Relaxed crystal structures

Ti4Co4Ge7 (I4/mmm), relaxed in PBEsol:
{"group": "I4/mmm", "cell": {"a": 12.713, "c": 5.027}, "sites": [["Ti", "8h", 0.363, 0.363, 0], ["Ti", "8i", 0.1919, 0, 0], ["Co", "16k", 0.1503, 0.6503, 0.25], ["Ge", "4e", 0, 0, 0.2511], ["Ge", "8h", 0.2027, 0.2027, 0], ["Ge", "8i", 0.4028, 0, 0], ["Ge", "8j", 0.2151, 0.5, 0]]}

Ti4Ga2AlGe5 (I-4m2), relaxed in r2SCAN:
{"group": "I-4m2", "cell": {"a": 3.702, "c": 27.854}, "sites": [["Ti", "4e", 0, 0, 0.1741], ["Ti", "4f", 0, 0.5, 0.0737], ["Ga", "4e", 0, 0, 0.3374], ["Al", "2c", 0, 0.5, 0.25], ["Ge", "2a", 0, 0, 0], ["Ge", "2b", 0, 0, 0.5], ["Ge", "2d", 0, 0.5, 0.75], ["Ge", "4f", 0, 0.5, 0.6]]}

Ti4V2Ge5 (Ibam), relaxed in r2SCAN:
{"group": "Ibam", "cell": {"a": 7.858, "b": 16.616, "c": 5.079}, "sites": [["Ti", "8j", 0.1093, 0.1434, 0], ["Ti", "8j", 0.24, 0.4357, 0], ["V", "8g", 0, 0.3087, 0.25], ["Ge", "4a", 0, 0, 0.25], ["Ge", "8j", 0.0978, 0.5696, 0], ["Ge", "8j", 0.2026, 0.7862, 0]]}
